Relaxed crystal structures

Er5As4Se (Immm), relaxed in r2SCAN:
{"group": "Immm", "cell": {"a": 4.056, "b": 5.723, "c": 20.286}, "sites": [["Er", "2a", 0, 0, 0], ["Er", "4i", 0, 0, 0.1997], ["Er", "4i", 0, 0, 0.3951], ["As", "4j", 0.5, 0, 0.0988], ["As", "4j", 0.5, 0, 0.2998], ["Se", "2d", 0.5, 0, 0.5]]}

Sc5Sb4Te (Immm), relaxed in r2SCAN:
{"group": "Immm", "cell": {"a": 4.162, "b": 5.877, "c": 20.802}, "sites": [["Sc", "2a", 0, 0, 0], ["Sc", "4i", 0, 0, 0.1992], ["Sc", "4i", 0, 0, 0.3954], ["Sb", "4j", 0.5, 0, 0.0993], ["Sb", "4j", 0.5, 0, 0.2991], ["Te", "2d", 0.5, 0, 0.5]]}

Th5Ge4As (Immm), relaxed in r2SCAN:
{"group": "Immm", "cell": {"a": 4.305, "b": 6.077, "c": 21.5}, "sites": [["Th", "2a", 0, 0, 0], ["Th", "4i", 0, 0, 0.2002], ["Th", "4i", 0, 0, 0.3987], ["Ge", "4j", 0.5, 0, 0.0991], ["Ge", "4j", 0.5, 0, 0.3006], ["As", "2d", 0.5, 0, 0.5]]}
